Relaxed structures from a DFT study of the aqueous cleavage of the In-O bond of In(OH)2(H2O)-OSn(OH)3 (a cluster model of an oxide of In, Ga, Zn or Sn, such as IGZO or ITO) by OH⁻; 3 further explicit waters, hydrolysis

They can include metastable forms and fragments. Learned potentials proposed many of the starting structures.

The reactants' complex (14 H, 1 In, 11 O and 1 Sn atoms, charge -1, singlet), relaxed in B3LYP-D4 in a continuum of water:
27
pbc="F F F"
O -0.935 -0.043 1.6
Sn -0.979 1.495 -0.045
O 0.796 2.205 0.73
O -0.926 2.936 -1.491
O 0.252 0.161 -1.167
In 1.678 -1.24 -0.311
O 3.334 -1.777 -1.427
O -2.18 2.599 1.193
O 1.371 -1.186 1.767
O -2.517 0.394 -0.882
O 0.356 -2.881 -0.546
O 2.843 0.744 0.077
O -2.099 -2.09 0.241
H -1.444 -0.837 1.28
H 0.723 2.374 1.682
H -1.605 2.761 -2.16
H 3.182 -2.654 -1.809
H 3.232 1.108 -0.734
H -0.311 -0.313 -1.8
H 0 -0.426 1.768
H -3.373 0.767 -0.621
H 0.394 -3.216 -1.454
H 2.05 -0.644 2.196
H -2.347 -1.316 -0.319
H 2.106 1.385 0.349
H -1.217 -2.402 -0.111
H -2.383 2.096 1.996

The products' complex (14 H, 1 In, 11 O and 1 Sn atoms, charge -1, singlet), relaxed in B3LYP-D4 in a continuum of water:
27
pbc="F F F"
O -1.687 0.413 0.187
Sn -0.531 0.318 2.091
O -1.881 -1.164 2.479
O 0.554 -0.165 3.763
O 0.779 1.683 1.359
In 0.998 0.551 -2.391
O 2.078 0.167 -0.637
O -1.656 1.855 2.835
O -0.605 1.726 -1.752
O 0.621 -1.268 0.948
O 0.006 -1.162 -3.031
O 2.161 1.32 -3.908
O -1.223 -2.039 -0.891
H -1.731 -0.488 -0.222
H -1.602 -1.655 3.267
H 1.306 0.44 3.854
H 3.016 -0.009 -0.803
H 2.656 2.084 -3.574
H 1.347 1.284 0.667
H 1.276 -0.807 0.323
H 0.632 -1.798 -3.409
H -1.257 0.995 -0.54
H -0.283 2.59 -1.452
H -0.001 -1.748 0.345
H -0.779 -1.799 -1.764
H -1.765 -2.826 -1.045
H -2.43 1.502 3.3
